Relaxed surfaces of CoNi2Sc4 (I4/mmm)

Miller indices refer to the conventional cell with roughly a = 3.2 Å, c = 23.6 Å. A slab's termination, or an adsorbate's site, needn't be the most stable one. Unless it was free, the lattice is the bulk crystal's, which may come from another functional.

A (001) slab (CoNi2Sc4, net moment 1.5 μB), relaxed in r2SCAN:
7
Lattice="3.1857 0 0 0 3.1857 0 0 0 24.1372" pbc="T T F"
Sc 0 0 7.47
Ni 1.593 1.593 8.838
Sc 0 0 10.529
Co 1.593 1.593 12.069
Sc 0 0 13.608
Ni 1.593 1.593 15.299
Sc 0 0 16.667
